Relaxed crystal structures

RbZn2(BO3)Br2 (R32), relaxed in r2SCAN:
{"group": "R32", "cell": {"a": 4.986, "c": 29.466}, "sites": [["Rb", "3a", 0, 0, 0], ["Zn", "6c", 0, 0, 0.1902], ["B", "3b", 0, 0, 0.5], ["O", "9e", 0.2758, 0, 0.5], ["Br", "6c", 0, 0, 0.2717]]}

NaLiB2O3F2 (R32), relaxed in r2SCAN:
{"group": "R32", "cell": {"a": 4.546, "c": 13.628}, "sites": [["Na", "3a", 0, 0, 0], ["B", "6c", 0, 0, 0.1989], ["Li", "3b", 0, 0, 0.5], ["O", "9e", 0.3985, 0, 0.5], ["F", "6c", 0, 0, 0.306]]}

LiBe2(BO3)F2 (R32), relaxed in r2SCAN:
{"group": "R32", "cell": {"a": 4.396, "c": 14.967}, "sites": [["Li", "3a", 0, 0, 0], ["Be", "6c", 0, 0, 0.2065], ["B", "3b", 0, 0, 0.5], ["O", "9e", 0.3114, 0, 0.5], ["F", "6c", 0, 0, 0.3071]]}

KBe2(BO3)F2 (R32), relaxed in PBEsol:
{"group": "R32", "cell": {"a": 4.429, "c": 18.87}, "sites": [["K", "3a", 0, 0, 0], ["Be", "6c", 0, 0, 0.1972], ["B", "3b", 0, 0, 0.5], ["O", "9e", 0.31, 0, 0.5], ["F", "6c", 0, 0, 0.2782]]}
